Relaxed crystal structures

LuRhIn (Pnma), relaxed in PBE:
{"group": "Pnma", "cell": {"a": 6.969, "b": 4.19, "c": 8.538}, "sites": [["Lu", "4c", 0.0384, 0.25, 0.1749], ["Rh", "4c", 0.243, 0.25, 0.8684], ["In", "4c", 0.1424, 0.25, 0.5605]]}

LaPtTe (Pnma), relaxed in PBE:
{"group": "Pnma", "cell": {"a": 7.797, "b": 4.726, "c": 9.523}, "sites": [["Te", "4c", 0.0865, 0.25, 0.157], ["La", "4c", 0.2119, 0.25, 0.8306], ["Pt", "4c", 0.0443, 0.25, 0.526]]}
